Relaxed surfaces of SrAl4Cu9 (R3c)

Miller indices refer to the conventional cell with roughly a = 8.3 Å, c = 20.4 Å. A slab's termination, or an adsorbate's site, needn't be the most stable one. Unless it was free, the lattice is the bulk crystal's, which may come from another functional.

A (21-31) slab (32 Al, 72 Cu and 8 Sr atoms), relaxed in r2SCAN with the first 42 atoms held:
112
Lattice="8.2987 0 0 4.0939 18.1076 0 0 0 26.125" pbc="T T F"
Sr 8.271 3.801 11.071
Cu 6.575 0.831 11.239
Cu 9.725 14.32 11.343
Cu 9.219 16.794 11.271
Cu 3.604 12.949 11.443
Cu 2.639 8.355 11.519
Al 7.259 15.238 11.604
Al 4.122 0.936 11.747
Cu 5.107 4.855 11.83
Al 9.817 11.609 11.921
Al 8.819 7.052 11.955
Al 3.146 3.314 12.228
Cu 2.655 5.73 12.167
Cu 1.721 1.102 12.282
Sr 4.085 16.191 12.42
Cu 5.833 13.235 12.544
Cu 6.789 8.63 12.683
Cu 7.346 11.07 12.652
Cu 5.613 2.609 12.872
Al 4.67 7.269 12.876
Cu 9.224 9.435 13.028
Al 8.234 13.326 13.097
Cu 7.327 17.224 13.154
Cu 6.805 5.991 13.276
Cu 7.79 1.338 13.395
Cu 9.206 15.593 13.548
Cu 10.687 13.459 13.598
Al 9.798 18.033 13.567
Sr 4.104 10.474 13.77
Cu 2.407 7.503 13.938
Cu 1.464 2.885 14.041
Cu 9.256 5.359 13.969
Cu 3.641 1.514 14.141
Cu 6.77 15.028 14.217
Al 7.296 3.803 14.302
Al 8.253 7.609 14.446
Cu 9.238 11.527 14.529
Al 1.555 0.173 14.619
Al 4.651 13.725 14.653
Al 7.277 9.987 14.926
Cu 6.786 12.402 14.866
Cu 5.851 7.774 14.98
Al 4.109 18.059 7.676
Cu 7.45 3.827 8.119
Cu 2.587 10.781 8.127
Al 1.454 4.672 8.23
Cu 3.48 6.135 8.168
Cu 0.932 2.223 8.296
Cu 2.342 0.134 8.376
Sr 8.161 15.224 8.447
Cu 5.533 7.576 8.716
Cu 5.034 10.188 8.726
Al 4.11 12.546 8.71
Al 3.158 8.551 8.848
Cu 6.514 12.203 8.759
Cu 6.869 1.588 8.876
Cu 7.736 6.165 8.9
Al 5.569 4.955 9.088
Al 4.7 0.423 9.213
Cu 4.994 16.326 9.264
Cu 10.896 17.18 9.402
Cu 10.049 12.607 9.543
Al 11.376 14.784 9.581
Sr 8.214 9.515 9.664
Cu 1.65 6.646 9.777
Cu 3.204 4.385 9.95
Cu 2.686 1.977 10.012
Cu 5.525 14.072 10.138
Al 0.538 0.593 10.236
Cu 5.124 2.771 10.278
Al 4.077 6.651 10.448
Cu 3.195 10.581 10.497
Cu 6.79 17.399 10.602
Cu 7.775 12.79 10.714
Cu 6.535 6.814 10.91
Cu 5.078 8.934 10.882
Al 5.591 11.409 10.897
Sr 4.111 4.8 15.036
Cu 5.849 1.764 15.253
Cu 10.996 15.263 15.32
Cu 11.452 17.694 15.325
Cu 9.737 9.344 15.552
Al 8.793 13.936 15.562
Al 8.271 1.845 15.733
Cu 5.05 16.076 15.67
Cu 7.252 5.781 15.978
Cu 3.627 8.075 16.044
Cu 10.952 12.621 16.03
Cu 9.216 4.133 16.19
Cu 2.497 1.938 16.34
Al 9.739 6.536 16.338
Cu 5.08 11.949 16.529
Sr 8.23 17.159 16.536
Cu 6.469 14.149 16.596
Cu 5.592 9.578 16.721
Cu 7.771 8.247 16.796
Cu 6.904 3.461 16.923
Al 3.238 10.41 17.014
Cu 0.934 0.066 17.162
Al 4.709 2.385 17.385
Al 5.654 7.194 17.42
Cu 6.847 0.981 17.543
Al 4.152 13.999 17.469
Cu 10.09 14.528 17.511
Al 11.449 16.597 17.61
Sr 8.194 11.442 17.746
Cu 2.815 3.988 17.75
Cu 5.193 4.845 17.827
Cu 10.138 8.494 17.758
Cu 3.345 6.406 17.851
Cu 5.503 15.916 18.043
Al 0.769 2.451 18.09

A (01-15) slab (24 Al, 54 Cu and 6 Sr atoms), relaxed in r2SCAN with the first 32 atoms held:
84
Lattice="8.3171 0 0 4.1586 13.7813 0 0 0 25.8482" pbc="T T F"
Cu 4.717 9.055 10.959
Sr 8.317 2.482 11.073
Cu 8.836 9.703 11.237
Cu 3.207 1.305 11.443
Al 5.697 13.273 11.354
Al 7.303 5.668 11.757
Cu 6.621 10.803 11.754
Cu 5.668 0.463 11.918
Al 4.159 11.244 11.948
Cu 6.839 8.255 12.054
Al 9.923 11.743 12.217
Cu 5.139 3.01 12.263
Cu 9.277 7.473 12.495
Cu 10.994 9.323 12.589
Cu 7.759 12.809 12.727
Sr 4.159 6.236 12.842
Cu 11.957 13.457 13.006
Al 2.62 3.245 13.123
Cu 9.268 5.059 13.212
Cu 1.696 0.775 13.523
Al 5.172 9.422 13.525
Al 4.159 1.216 13.716
Cu 6.808 4.216 13.687
Cu 5.637 12.009 13.823
Al 6.711 1.716 13.985
Cu 7.336 6.764 14.032
Cu 11.516 11.226 14.264
Cu 9.799 13.077 14.357
Cu 8.875 2.781 14.496
Sr 8.317 9.989 14.611
Cu 4.677 3.429 14.775
Al 9.856 6.999 14.892
Al 5.744 5.635 7.974
Cu 8.759 2.228 8.095
Al 4.151 3.598 8.121
Cu 7.396 7.5 8.06
Al 11.626 12.091 8.331
Cu 6.566 3.218 8.351
Cu 9.788 6.701 8.483
Cu 6.883 0.766 8.686
Al 1.704 4.217 8.685
Cu 9.236 9.181 8.811
Cu 0.925 0.016 8.997
Cu 2.643 1.844 9.095
Cu 7.831 5.218 9.192
Sr 8.284 12.544 9.24
Cu 3.63 5.811 9.349
Al 6.736 9.475 9.555
Cu 5.182 11.38 9.703
Al 5.105 1.955 9.97
Cu 5.765 7.032 10.025
Cu 10.965 10.484 10.107
Al 8.322 7.467 10.247
Cu 5.619 4.497 10.337
Al 2.665 7.957 10.323
Cu 11.477 13.033 10.579
Cu 3.244 3.734 10.726
Cu 9.832 5.545 10.841
Cu 3.257 8.775 14.989
Al 7.267 13.167 15.212
Cu 2.499 4.547 15.288
Al 8.323 4.96 15.426
Cu 5.648 7.992 15.424
Cu 2.649 2.006 15.645
Al 5.73 5.481 15.709
Cu 5.034 10.474 15.905
Cu 5.144 1.177 16.013
Cu 6.859 3.037 16.133
Cu 3.589 6.574 16.322
Sr 12.452 13.759 16.415
Cu 7.856 7.247 16.546
Al 10.941 10.728 16.625
Cu 9.205 12.511 16.734
Cu 10.065 8.305 16.995
Cu 6.87 11.663 17.077
Al 9.268 3.226 17.152
Cu 9.771 5.743 17.249
Cu 3.249 0.378 17.369
Al 4.081 8.667 17.534
Al 6.625 9.213 17.499
Cu 7.369 4.968 17.644
Cu 5.712 6.862 17.724
Cu 8.784 10.255 17.664
Sr 4.215 3.707 17.983

A (20-25) slab (32 Al, 72 Cu and 8 Sr atoms), relaxed in r2SCAN with the first 42 atoms held:
112
Lattice="8.3171 0 0 -4.1586 18.0929 0 0 0 26.077" pbc="T T F"
Sr 4.159 14.278 11.061
Al 2.62 3.747 11.23
Al -2.552 17.287 11.197
Cu 3.199 1.304 11.271
Cu 0.558 5.187 11.395
Cu 1.51 9.812 11.51
Cu 5.139 2.955 11.641
Al 0 17.129 11.742
Al -1.014 13.337 11.844
Cu 2.68 6.426 11.947
Cu 3.64 11.041 12.05
Cu 1.481 12.442 12.137
Cu 0.951 14.888 12.133
Cu 2.462 17.033 12.213
Sr 0 1.904 12.408
Al 6.711 4.912 12.544
Cu 5.118 7.022 12.619
Al 5.697 9.465 12.578
Cu -0.558 10.905 12.742
Cu -1.51 15.53 12.857
Cu 3.178 8.673 12.988
Al 4.159 4.754 13.089
Al 5.172 0.962 13.191
Cu -2.68 12.144 13.294
Cu -3.64 16.759 13.397
Cu 2.677 0.067 13.484
Cu 3.207 2.513 13.481
Cu 1.696 4.658 13.561
Sr 0 7.622 13.755
Al 1.606 10.63 13.891
Al 2.62 15.183 13.925
Cu 3.199 12.74 13.966
Cu 0.558 16.623 14.09
Cu 5.668 3.155 14.204
Cu -3.178 14.391 14.335
Al 4.159 10.472 14.436
Al 3.145 6.68 14.538
Cu 2.68 17.862 14.641
Cu -0.519 4.384 14.744
Cu 5.64 5.785 14.832
Cu 5.11 8.231 14.828
Cu -1.696 10.376 14.908
Al 0.107 0.09 7.655
Cu 1.413 7.383 8.134
Al -3.028 14.343 8.064
Cu 0.708 11.943 8.207
Cu 3.41 15.929 8.212
Sr 4.057 2.783 8.439
Cu 2.812 13.579 8.434
Cu 1.893 18.073 8.366
Al -1.522 10.448 8.484
Cu -1.008 7.912 8.612
Al 5.735 5.931 8.656
Cu 4.747 11.967 8.709
Al 0.018 5.525 8.761
Cu -2.611 16.62 8.8
Cu 0.893 9.592 8.997
Al 7.333 1.946 9.163
Cu -1.406 12.991 9.204
Cu -0.496 17.727 9.386
Cu 1.456 1.035 9.482
Cu 0.933 3.421 9.542
Cu 2.418 5.593 9.521
Sr 4.138 8.579 9.697
Al 1.453 16.049 9.715
Al 2.595 11.507 9.812
Cu 0.92 13.657 9.974
Cu 6.826 4.11 10.111
Cu 3.609 17.566 10.149
Cu -1.037 15.304 10.206
Al -0.004 11.373 10.443
Al 0.973 7.567 10.536
Cu 5.628 0.753 10.637
Cu 4.646 5.306 10.71
Cu -1.426 6.691 10.808
Cu -0.985 9.14 10.802
Cu -2.474 11.299 10.862
Sr -0.04 13.325 15.007
Al -1.642 16.387 15.19
Cu 0.977 0.409 15.294
Al 1.468 2.875 15.266
Cu 3.64 4.273 15.447
Cu 2.64 8.85 15.496
Cu 7.352 2.026 15.59
Al 4.116 16.224 15.724
Cu 1.44 5.511 15.978
Al 5.127 12.406 16.046
Cu 0.493 10.084 16.081
Cu 2.69 11.516 16.129
Cu 3.154 13.963 16.183
Cu 1.653 16.17 16.294
Sr 4.139 0.985 16.491
Al 5.858 4.02 16.572
Cu -0.986 6.172 16.579
Al -1.479 8.596 16.733
Cu 4.704 9.912 16.805
Cu 0.913 7.735 16.863
Cu -2.734 14.691 16.908
Cu -1.427 11.1 17.247
Al 7.367 0.049 17.292
Cu -0.561 15.771 17.289
Cu 0.919 1.712 17.433
Cu 2.451 3.658 17.413
Cu -2.729 17.169 17.415
Al 0.075 4.152 17.521
Sr 4.078 6.742 17.692
Al 2.324 9.739 17.763
Cu 0.909 11.858 17.751
Cu -0.969 13.389 17.872
Al 1.375 14.277 17.895
Cu 6.876 2.321 18.001
Cu 3.453 15.719 17.974

A (10-17) slab (32 Al, 72 Cu and 8 Sr atoms), relaxed in r2SCAN with the first 42 atoms held:
112
Lattice="8.3171 0 0 -4.1586 18.1183 0 0 0 26.0754" pbc="T T F"
Sr 0 7.606 11.053
Cu 5.139 2.487 11.243
Al 6.711 4.641 11.178
Cu 5.637 0.011 11.313
Cu 3.6 16.774 11.372
Cu 2.677 12.162 11.49
Cu 3.199 0.844 11.649
Al 4.159 4.743 11.736
Cu 5.11 8.631 11.741
Al 1.539 15.412 11.867
Cu 0.519 10.869 12.037
Cu 2.649 9.528 12.102
Cu 1.696 4.867 12.201
Al 3.145 7.113 12.174
Sr 0 1.888 12.398
Al -2.552 17.041 12.523
Cu -0.981 14.887 12.588
Cu 4.717 11.056 12.718
Cu -1.478 12.411 12.658
Cu 5.64 6.443 12.836
Cu 0.96 13.244 12.994
Cu 3.207 2.912 13.086
Al 0 17.143 13.081
Al -1.539 9.694 13.213
Cu 5.668 3.809 13.448
Cu -0.519 5.15 13.383
Al 5.172 1.395 13.519
Cu 2.462 17.267 13.546
Sr 4.159 14.288 13.744
Cu 0.981 9.168 13.933
Al 2.552 11.322 13.869
Cu 1.478 6.693 14.004
Cu 3.6 5.338 14.063
Cu 2.677 0.725 14.181
Cu -0.96 7.526 14.339
Al 0 11.424 14.427
Cu 0.951 15.312 14.432
Al 1.539 3.975 14.558
Cu -3.64 17.55 14.728
Cu -1.51 16.209 14.793
Cu -2.462 11.549 14.892
Al -1.014 13.794 14.864
Al -0.03 3.641 7.669
Al 1.043 6.043 8.14
Cu -0.866 7.575 8.077
Al 2.649 14.425 8.065
Cu 3.463 9.947 8.19
Cu 2.322 3.918 8.345
Cu 1.393 8.47 8.301
Sr 4.141 0.954 8.442
Cu -3.191 14.004 8.632
Cu 5.599 11.397 8.714
Al -1.515 15.917 8.664
Cu 6.881 5.343 8.809
Cu -0.594 9.925 8.79
Al 4.205 16.326 8.81
Al 5.556 8.728 9.003
Cu 3.248 12.296 9.002
Cu 0.901 1.93 9.165
Cu 6.823 2.833 9.413
Cu 4.672 4.16 9.373
Cu 1.764 16.345 9.441
Al 7.297 0.452 9.574
Sr 0.003 13.249 9.732
Al 1.587 10.424 9.809
Cu 3.214 8.177 9.91
Cu 2.708 5.744 9.973
Cu 0.545 4.37 10.127
Cu -2.673 17.855 10.079
Cu 5.178 6.55 10.245
Al 4.155 10.447 10.446
Al 2.639 2.966 10.547
Cu 3.253 14.404 10.491
Cu -0.481 16.607 10.709
Al 5.191 12.847 10.841
Cu -2.714 15.278 10.805
Cu -1.703 10.597 10.867
Sr 4.168 8.574 15.02
Cu 7.335 3.409 15.226
Al 5.798 5.563 15.173
Cu 6.915 0.949 15.296
Cu 0.524 17.727 15.444
Cu 1.477 13.151 15.48
Cu 0.943 1.783 15.615
Al 0.039 5.695 15.714
Cu -1.035 9.612 15.887
Al 2.653 16.409 15.901
Cu 1.506 10.496 16.084
Cu 3.665 11.896 16.051
Cu 2.518 5.753 16.256
Al 0.954 8.14 16.28
Sr 4.144 2.889 16.486
Cu -3.194 15.793 16.536
Al -1.694 17.983 16.541
Cu -2.712 13.379 16.647
Cu -0.539 12.067 16.773
Cu -1.391 7.278 16.886
Cu 3.257 14.206 16.868
Cu 0.928 3.856 17.09
Cu 4.739 6.216 17.274
Al 5.621 10.932 17.313
Cu 5.939 0.174 17.414
Cu 6.84 4.777 17.4
Al 7.349 2.28 17.521
Al 4.159 17.825 17.541
Cu 3.268 10.091 17.711
Al 1.842 12.246 17.747
Sr -0.018 15.224 17.676
Cu 2.871 7.67 17.775
Cu 0.764 6.245 17.912
Cu 5.183 8.594 17.868
Cu 1.408 1.608 17.985

A (10-11) slab (16 Al, 36 Cu and 4 Sr atoms), relaxed in r2SCAN with the first 28 atoms held:
56
Lattice="8.2987 0 0 -4.1309 7.1975 0 0 0 28.6792" pbc="T T F"
Cu 0.915 3.828 6.88
Al 0.452 6.305 6.905
Cu -1.392 4.532 7.039
Cu -0.776 2.261 7.547
Al 4.146 7.167 7.473
Cu 2.588 5.308 7.636
Cu -1.767 6.853 7.568
Cu 6.018 0.383 8.343
Al 1.599 1.934 8.282
Cu 4.986 5.036 8.351
Al 5.653 2.725 9.052
Cu 3.717 0.944 9.18
Cu 3.203 3.553 9.246
Sr 0.016 4.758 9.698
Cu -0.498 1.389 9.911
Cu -2.681 6.968 9.882
Al 3.223 6.043 9.959
Cu 5.631 0.435 10.825
Cu 1.739 2.054 10.806
Cu 5.144 4.672 10.839
Al 4.14 2.408 11.24
Al 3.165 0.023 11.686
Cu 6.593 2.696 11.671
Cu 2.692 4.346 11.718
Al 0.558 3.311 12.568
Cu -1.457 5.004 12.648
Cu 0.995 5.941 12.632
Sr 8.29 0.005 12.941
Cu 5.108 1.247 13.235
Cu 2.675 2.124 13.243
Al 4.714 3.864 13.31
Cu -1.475 2.804 14.249
Cu 2.442 4.509 14.22
Cu -0.905 7.07 14.217
Al -0.009 4.816 14.637
Cu 0.959 2.524 15.059
Cu -2.421 5.097 15.11
Al 1.573 6.848 15.114
Al 1.52 0.236 16.008
Cu 3.663 5.801 16.036
Cu 7.417 1.13 16.072
Sr 4.105 2.417 16.188
Cu 1.471 4.531 16.638
Al -1.015 3.6 16.714
Cu -0.449 6.231 16.666
Cu 0.922 2.231 17.6
Cu -2.668 5.344 17.626
Cu 1.858 6.816 17.678
Al 0.061 0.068 18.369
Cu 2.487 0.309 18.403
Cu 6.796 1.9 18.401
Al 3.212 4.848 18.386
Cu 5.105 3.431 18.986
Cu 2.778 2.602 19.088
Al 4.666 0.985 19.201
Sr -0.059 4.745 19.55

A (10-11) slab with H added as an adsorbate (16 Al, 36 Cu, 1 H and 4 Sr atoms), relaxed in r2SCAN with the first 28 atoms held:
57
Lattice="8.2987 0 0 -4.1309 7.1975 0 0 0 28.6792" pbc="T T F"
Cu 0.915 3.828 6.88
Al 0.452 6.305 6.905
Cu -1.392 4.532 7.039
Cu -0.776 2.261 7.547
Al 4.146 7.167 7.473
Cu 2.588 5.308 7.636
Cu -1.767 6.853 7.568
Cu 6.018 0.383 8.343
Al 1.599 1.934 8.282
Cu 4.986 5.036 8.351
Al 5.653 2.725 9.052
Cu 3.717 0.944 9.18
Cu 3.203 3.553 9.246
Sr 0.016 4.758 9.698
Cu -0.498 1.389 9.911
Cu -2.681 6.968 9.882
Al 3.223 6.043 9.959
Cu 5.631 0.435 10.825
Cu 1.739 2.054 10.806
Cu 5.144 4.672 10.839
Al 4.14 2.408 11.24
Al 3.165 0.023 11.686
Cu 6.593 2.696 11.671
Cu 2.692 4.346 11.718
Al 0.558 3.311 12.568
Cu -1.457 5.004 12.648
Cu 0.995 5.941 12.632
Sr 8.29 0.005 12.941
Cu 5.109 1.25 13.23
Cu 2.677 2.119 13.249
Al 4.703 3.856 13.327
Cu -1.477 2.816 14.239
Cu 2.438 4.506 14.223
Cu -0.907 7.068 14.22
Al -0.01 4.816 14.647
Cu 0.961 2.533 15.047
Cu -2.428 5.096 15.118
Al 1.566 6.853 15.089
Al 1.481 0.236 15.955
Cu 3.65 5.809 16.022
Cu 7.392 1.16 16.05
Sr 4.108 2.39 16.255
Al -1.04 3.629 16.738
Cu 1.464 4.522 16.661
Cu -0.459 6.229 16.681
Cu 0.868 2.251 17.579
Cu 1.832 6.854 17.618
Cu -2.69 5.349 17.651
Al 0.016 0.101 18.329
Cu 2.438 0.386 18.282
Cu 6.74 1.916 18.408
Al 3.207 4.9 18.384
Cu 2.743 2.643 19.038
Cu 5.059 3.425 19.045
Al 4.64 0.927 19.322
Sr -0.045 4.837 19.598
H 0.374 7.087 20.622

A (10-11) slab with H added as an adsorbate (16 Al, 36 Cu, 1 H and 4 Sr atoms), relaxed in r2SCAN with the first 28 atoms held:
57
Lattice="8.2987 0 0 -4.1309 7.1975 0 0 0 28.6792" pbc="T T F"
Cu 0.915 3.828 6.88
Al 0.452 6.305 6.905
Cu -1.392 4.532 7.039
Cu -0.776 2.261 7.547
Al 4.146 7.167 7.473
Cu 2.588 5.308 7.636
Cu -1.767 6.853 7.568
Cu 6.018 0.383 8.343
Al 1.599 1.934 8.282
Cu 4.986 5.036 8.351
Al 5.653 2.725 9.052
Cu 3.717 0.944 9.18
Cu 3.203 3.553 9.246
Sr 0.016 4.758 9.698
Cu -0.498 1.389 9.911
Cu -2.681 6.968 9.882
Al 3.223 6.043 9.959
Cu 5.631 0.435 10.825
Cu 1.739 2.054 10.806
Cu 5.144 4.672 10.839
Al 4.14 2.408 11.24
Al 3.165 0.023 11.686
Cu 6.593 2.696 11.671
Cu 2.692 4.346 11.718
Al 0.558 3.311 12.568
Cu -1.457 5.004 12.648
Cu 0.995 5.941 12.632
Sr 8.29 0.005 12.941
Cu 5.105 1.244 13.235
Cu 2.672 2.123 13.241
Al 4.714 3.862 13.309
Cu -1.473 2.797 14.243
Cu 2.442 4.508 14.218
Cu -0.913 7.068 14.219
Al -0.003 4.813 14.639
Cu 0.952 2.515 15.055
Cu -2.424 5.096 15.102
Al 1.573 6.848 15.12
Al 1.507 0.225 16.009
Cu 3.658 5.8 16.035
Cu 7.39 1.147 16.135
Sr 4.097 2.413 16.171
Al -1.015 3.586 16.701
Cu 1.476 4.526 16.658
Cu -0.446 6.221 16.678
Cu 0.924 2.22 17.598
Cu -2.673 5.3 17.616
Cu 1.873 6.814 17.69
Al 0.037 0.044 18.347
Cu 2.433 0.272 18.4
Al 3.248 4.802 18.378
Cu 6.822 1.92 18.536
Al 4.609 0.916 19.134
Cu 2.794 2.571 19.056
Cu 5.122 3.429 19.154
Sr -0.054 4.705 19.559
H 6.515 2.846 19.904

A (10-11) slab with H added as an adsorbate (16 Al, 36 Cu, 1 H and 4 Sr atoms), relaxed in r2SCAN with the first 28 atoms held:
57
Lattice="8.2987 0 0 -4.1309 7.1975 0 0 0 28.6792" pbc="T T F"
Cu 0.915 3.828 6.88
Al 0.452 6.305 6.905
Cu -1.392 4.532 7.039
Cu -0.776 2.261 7.547
Al 4.146 7.167 7.473
Cu 2.588 5.308 7.636
Cu -1.767 6.853 7.568
Cu 6.018 0.383 8.343
Al 1.599 1.934 8.282
Cu 4.986 5.036 8.351
Al 5.653 2.725 9.052
Cu 3.717 0.944 9.18
Cu 3.203 3.553 9.246
Sr 0.016 4.758 9.698
Cu -0.498 1.389 9.911
Cu -2.681 6.968 9.882
Al 3.223 6.043 9.959
Cu 5.631 0.435 10.825
Cu 1.739 2.054 10.806
Cu 5.144 4.672 10.839
Al 4.14 2.408 11.24
Al 3.165 0.023 11.686
Cu 6.593 2.696 11.671
Cu 2.692 4.346 11.718
Al 0.558 3.311 12.568
Cu -1.457 5.004 12.648
Cu 0.995 5.941 12.632
Sr 8.29 0.005 12.941
Cu 5.106 1.242 13.238
Cu 2.676 2.119 13.24
Al 4.714 3.866 13.31
Cu 2.433 4.503 14.213
Cu -0.911 7.062 14.214
Cu -1.474 2.796 14.252
Al -0.009 4.812 14.646
Cu 0.956 2.518 15.053
Cu -2.417 5.089 15.118
Al 1.575 6.844 15.108
Al 1.521 0.23 16.007
Cu 3.666 5.795 16.025
Cu 7.418 1.127 16.08
Sr 4.097 2.412 16.172
Cu 1.486 4.533 16.634
Al -1.006 3.606 16.738
Cu -0.436 6.249 16.68
Cu 0.949 2.239 17.599
Cu -2.654 5.38 17.637
Cu 1.87 6.812 17.678
Al 0.079 0.06 18.375
Cu 2.492 0.381 18.396
Cu 6.844 1.873 18.414
Al 3.198 4.83 18.41
Cu 5.18 3.432 18.883
Al 4.67 1.016 19.167
Cu 2.775 2.641 19.233
Sr 0.021 4.752 19.568
H 2.468 4.119 19.949

A (10-10) slab (32 Al, 72 Cu and 8 Sr atoms), relaxed in r2SCAN with the first 56 atoms held:
112
Lattice="8.3171 0 0 0 20.3049 0 0 0 24.7901" pbc="T T F"
Cu 4.603 8.204 6.83
Cu 3.714 18.357 6.83
Al 8.175 6.754 7.16
Al 2.425 7.192 7.174
Al 0.142 16.906 7.16
Al 5.892 17.344 7.174
Cu 1.482 4.879 7.301
Cu 6.836 15.031 7.301
Al 3.248 0.446 7.355
Sr 0.017 1.645 7.436
Al 5.069 10.599 7.355
Sr 8.3 11.797 7.436
Cu 2.711 9.637 7.455
Cu 5.606 19.79 7.455
Cu 3.167 2.955 7.628
Cu 5.15 13.108 7.628
Al 5.663 3.928 7.795
Cu 5.879 6.389 7.819
Cu 6.748 8.77 7.765
Al 2.654 14.08 7.795
Cu 2.438 16.542 7.819
Cu 1.57 18.923 7.765
Cu 3.655 5.371 8.36
Cu 4.662 15.523 8.36
Cu 5.149 1.541 8.549
Cu 3.168 11.693 8.549
Cu 0.81 8.669 8.552
Cu 7.507 18.821 8.552
Cu 7.749 4.832 8.767
Cu 0.568 14.984 8.767
Cu 1.481 6.35 9.418
Cu 6.836 16.502 9.418
Al 1.606 3.83 9.528
Al 6.711 13.983 9.528
Cu 2.649 1.414 9.604
Cu 5.668 11.567 9.604
Al 4.159 3.351 9.831
Al 7.303 7.214 9.792
Sr 4.159 8.438 9.831
Al 4.159 13.503 9.831
Al 1.014 17.367 9.792
Sr 4.159 18.591 9.831
Cu 7.336 9.734 9.955
Cu 0.981 19.886 9.955
Cu 6.621 2.966 10.12
Cu 5.637 5.359 10.086
Cu 1.696 13.118 10.12
Cu 2.68 15.512 10.086
Al 6.778 0.446 10.173
Al 1.539 10.598 10.173
Cu 0.519 1.975 10.824
Cu 7.799 12.128 10.824
Cu 3.199 5.359 10.984
Cu 0.951 8.182 11.038
Cu 5.118 15.512 10.984
Cu 7.366 18.335 11.038
Cu 4.725 1.43 11.257
Cu 3.592 11.582 11.257
Cu 2.693 2.985 11.821
Cu 5.624 13.137 11.821
Al 2.566 0.428 11.897
Al 5.751 10.58 11.897
Cu 6.798 8.148 11.999
Cu 1.519 18.3 11.999
Al 5.172 3.829 12.175
Sr 8.305 5.055 12.168
Al 0.004 10.097 12.242
Al 3.145 13.981 12.175
Sr 0.012 15.207 12.168
Al 8.313 20.25 12.242
Cu 5.082 6.361 12.377
Cu 3.235 16.513 12.377
Cu 6.855 1.958 12.477
Cu 2.473 9.73 12.477
Cu 1.462 12.11 12.477
Cu 5.844 19.883 12.477
Al 2.668 7.198 12.595
Al 5.649 17.35 12.595
Cu 4.666 8.716 13.167
Cu 3.651 18.869 13.167
Cu 1.035 1.953 13.303
Cu 7.282 12.105 13.303
Cu 3.277 4.763 13.516
Cu 5.04 14.916 13.516
Cu 0.52 8.154 13.682
Cu 7.797 18.306 13.682
Cu 6.834 9.71 14.186
Cu 1.483 19.862 14.186
Cu 5.717 4.812 14.341
Al 6.639 7.213 14.348
Cu 2.601 14.964 14.341
Al 1.678 17.366 14.348
Al 7.296 0.382 14.642
Sr 4.197 1.693 14.64
Al 1.021 10.534 14.642
Sr 4.12 11.846 14.64
Cu 7.412 2.952 14.653
Cu 1.686 6.278 14.73
Cu 0.905 13.104 14.653
Cu 6.631 16.43 14.73
Cu 2.711 8.657 14.765
Cu 5.606 18.81 14.765
Al 1.497 3.816 14.924
Al 6.82 13.968 14.924
Al 4.098 6.568 14.994
Al 4.219 16.72 14.994
Cu 7.872 5.294 15.228
Cu 0.445 15.447 15.228
Cu 0.988 1.494 15.625
Cu 5.074 8.737 15.559
Cu 7.329 11.647 15.625
Cu 3.243 18.889 15.559

A (10-10) slab (32 Al, 72 Cu and 8 Sr atoms), relaxed in r2SCAN with the first 56 atoms held:
112
Lattice="8.3171 0 0 0 20.3049 0 0 0 24.7901" pbc="T T F"
Cu 0.998 1.502 6.648
Cu 7.32 11.655 6.648
Cu 5.074 8.747 6.73
Cu 3.243 18.899 6.73
Cu 7.87 5.302 7.023
Cu 0.447 15.454 7.023
Al 1.504 3.828 7.337
Al 4.094 6.589 7.339
Al 6.813 13.98 7.337
Al 4.223 16.741 7.339
Cu 2.707 8.668 7.511
Cu 5.61 18.821 7.511
Al 7.304 0.401 7.646
Sr 4.199 1.702 7.632
Cu 7.41 2.963 7.616
Cu 1.68 6.292 7.556
Al 1.013 10.553 7.646
Sr 4.119 11.855 7.632
Cu 0.907 13.116 7.616
Cu 6.638 16.445 7.556
Cu 5.715 4.822 7.937
Al 6.649 7.222 7.934
Cu 2.602 14.974 7.937
Al 1.668 17.374 7.934
Cu 6.833 9.72 8.1
Cu 1.484 19.872 8.1
Cu 0.516 8.178 8.599
Cu 7.801 18.33 8.599
Cu 3.265 4.771 8.786
Cu 5.052 14.924 8.786
Cu 1.02 1.969 8.969
Cu 7.297 12.122 8.969
Cu 4.661 8.703 9.127
Cu 3.657 18.856 9.127
Al 2.62 7.214 9.716
Al 5.697 17.367 9.716
Cu 6.839 1.975 9.803
Cu 2.462 9.734 9.769
Cu 1.478 12.128 9.803
Cu 5.855 19.886 9.769
Cu 5.139 6.35 9.934
Cu 3.178 16.502 9.934
Al 5.172 3.83 10.097
Sr 0 5.054 10.058
Al 0 10.119 10.058
Al 3.145 13.983 10.097
Sr 0 15.206 10.058
Al 0 20.271 10.058
Cu 6.808 8.182 10.285
Cu 1.51 18.335 10.285
Al 2.552 0.446 10.361
Al 5.765 10.598 10.361
Cu 2.677 2.966 10.471
Cu 5.64 13.118 10.471
Cu 4.717 1.414 11.038
Cu 3.6 11.567 11.038
Cu 0.954 8.198 11.246
Cu 7.363 18.35 11.246
Cu 3.148 5.366 11.295
Cu 5.169 15.518 11.295
Cu 0.497 1.963 11.489
Cu 7.82 12.115 11.489
Cu 5.632 5.384 12.145
Cu 2.685 15.537 12.145
Al 6.773 0.444 12.194
Cu 6.642 3.001 12.177
Al 1.544 10.596 12.194
Cu 1.675 13.154 12.177
Cu 7.327 9.755 12.309
Cu 0.99 19.907 12.309
Al 4.136 3.4 12.423
Sr 4.156 8.399 12.375
Al 4.181 13.553 12.423
Sr 4.161 18.551 12.375
Al 7.342 7.204 12.529
Al 0.975 17.357 12.529
Cu 2.659 1.417 12.67
Cu 5.658 11.57 12.67
Al 1.532 3.825 12.77
Cu 1.429 6.351 12.815
Al 6.786 13.978 12.77
Cu 6.888 16.503 12.815
Cu 7.714 4.851 13.545
Cu 0.603 15.003 13.545
Cu 5.125 1.596 13.724
Cu 0.77 8.669 13.735
Cu 3.192 11.749 13.724
Cu 7.547 18.821 13.735
Cu 3.627 5.398 13.904
Cu 4.69 15.551 13.904
Cu 5.853 6.402 14.45
Cu 2.464 16.554 14.45
Al 5.624 3.952 14.484
Cu 6.725 8.781 14.509
Al 2.693 14.104 14.484
Cu 1.592 18.933 14.509
Cu 3.142 2.975 14.632
Cu 5.175 13.128 14.632
Cu 2.696 9.663 14.728
Cu 5.621 19.816 14.728
Al 3.26 0.451 14.902
Sr 0.018 1.655 14.881
Al 5.057 10.603 14.902
Sr 8.299 11.807 14.881
Cu 1.464 4.903 14.978
Cu 6.853 15.055 14.978
Al 2.387 7.22 15.068
Al 5.93 17.373 15.068
Al 8.144 6.762 15.156
Al 0.174 16.915 15.156
Cu 4.564 8.219 15.403
Cu 3.753 18.371 15.403
